Relaxed structures from a DFT study of cleavage through a sheet of Nb on Al sites in the (111) plane of Al (Fm-3m); 3.63 Nb per nm² or 1 per 4 primitive cells of the plane, neutral cell, cut between atomic planes 2.30 Å apart

They can include metastable forms, forms that only their symmetry keeps from distorting, and reference structures, such as a clean host or a free molecule. Many lattices were held, and may come from another functional. Learned potentials proposed many of the starting structures, and made any amorphous part.

A slab (27 Al and 1 Nb atoms), relaxed in r2SCAN with the first 4 atoms held:
28
Lattice="5.6401 0 0 2.82 4.8844 0 0 0 26.3" pbc="T T F"
Al 1.406 0.812 13.158
Al 4.226 0.812 13.158
Al 2.816 3.254 13.158
Al 5.636 3.254 13.158
Al 1.406 0.812 6.21
Al 4.226 0.814 6.205
Al 2.819 3.252 6.205
Al 5.634 3.252 6.205
Al 2.818 1.627 8.529
Al 5.635 1.627 8.529
Al 4.226 4.066 8.529
Al 7.046 4.068 8.531
Al 0 0 10.837
Al 2.812 0 10.837
Al 1.406 2.435 10.837
Al 4.226 2.44 10.834
Al 2.814 1.624 15.459
Al 5.639 1.624 15.459
Al 4.226 4.071 15.459
Al 7.046 4.068 15.466
Al 7.046 2.443 17.75
Al 5.639 4.881 17.75
Al 8.454 4.881 17.75
Al 4.226 2.44 17.761
Nb 1.406 0.812 19.92
Al 4.226 0.814 20.196
Al 2.819 3.253 20.196
Al 5.634 3.253 20.196

A periodic cell of the crystal with a sheet of the guest (Al27Nb), relaxed in r2SCAN with its height free:
{"group": "R-3m", "cell": {"a": 5.64, "c": 48.442}, "sites": [["Al", "6c", 0, 0, 0.1426], ["Al", "6c", 0, 0, 0.2846], ["Al", "6c", 0, 0, 0.4293], ["Al", "9e", 0, 0.5, 0], ["Al", "18h", 0.0004, 0.5002, 0.2855], ["Al", "18h", 0.0005, 0.5003, 0.8571], ["Al", "18h", 0.0009, 0.5005, 0.5713], ["Nb", "3a", 0, 0, 0]]}
